Relaxed structures: PtPd5

In PtPd5, every Pt atom was replaced by Ni, Ru or Ag. Each began in the structure of PtPd5, and the atoms and the lattice relaxed within its symmetry.

PtPd5 (C2/m), relaxed in PBEsol (Quantum ESPRESSO):
{"group": "C2/m", "cell": {"a": 4.756, "b": 8.243, "c": 4.75, "beta": 109.33}, "sites": [["Pd", "2a", 0, 0, 0], ["Pd", "4g", 0, 0.3344, 0], ["Pd", "4h", 0, 0.1673, 0.5], ["Pt", "2d", 0, 0.5, 0.5]]}

PtPd5 (C2/m), relaxed in r2SCAN-L (VASP):
{"group": "C2/m", "cell": {"a": 4.826, "b": 8.368, "c": 4.824, "beta": 109.3}, "sites": [["Pd", "2a", 0, 0, 0], ["Pd", "4g", 0, 0.3344, 0], ["Pd", "4h", 0, 0.1674, 0.5], ["Pt", "2d", 0, 0.5, 0.5]]}

NiPd5 (C2/m), spin-polarized, relaxed in r2SCAN (VASP):
{"group": "C2/m", "cell": {"a": 4.725, "b": 8.213, "c": 4.72, "beta": 109.31}, "sites": [["Ni", "2d", 0, 0.5, 0.5], ["Pd", "2a", 0, 0, 0], ["Pd", "4g", 0, 0.3365, 0], ["Pd", "4h", 0, 0.1664, 0.5]]}

RuPd5 (C2/m), relaxed in PBEsol (Quantum ESPRESSO):
{"group": "C2/m", "cell": {"a": 4.724, "b": 8.187, "c": 4.716, "beta": 109.41}, "sites": [["Pd", "2a", 0, 0, 0], ["Pd", "4g", 0, 0.3369, 0], ["Pd", "4h", 0, 0.167, 0.5], ["Ru", "2d", 0, 0.5, 0.5]]}

RuPd5 (C2/m), relaxed in r2SCAN-L (VASP):
{"group": "C2/m", "cell": {"a": 4.791, "b": 8.302, "c": 4.783, "beta": 109.4}, "sites": [["Pd", "2a", 0, 0, 0], ["Pd", "4g", 0, 0.3371, 0], ["Pd", "4h", 0, 0.1671, 0.5], ["Ru", "2d", 0, 0.5, 0.5]]}

NiPd5 (C2/m), held on the lattice of PtPd5, spin-polarized, relaxed in r2SCAN (VASP):
{"group": "C2/m", "cell": {"a": 4.794, "b": 8.313, "c": 4.789, "beta": 109.25}, "sites": [["Ni", "2d", 0, 0.5, 0.5], ["Pd", "2a", 0, 0, 0], ["Pd", "4g", 0, 0.3365, 0], ["Pd", "4h", 0, 0.1664, 0.5]]}

NiPd5 (C2/m), held on the lattice of PtPd5, spin-polarized, relaxed in PBEsol (Quantum ESPRESSO):
{"group": "C2/m", "cell": {"a": 4.754, "b": 8.245, "c": 4.749, "beta": 109.29}, "sites": [["Ni", "2d", 0, 0.5, 0.5], ["Pd", "2a", 0, 0, 0], ["Pd", "4g", 0, 0.3365, 0], ["Pd", "4h", 0, 0.1669, 0.5]]}
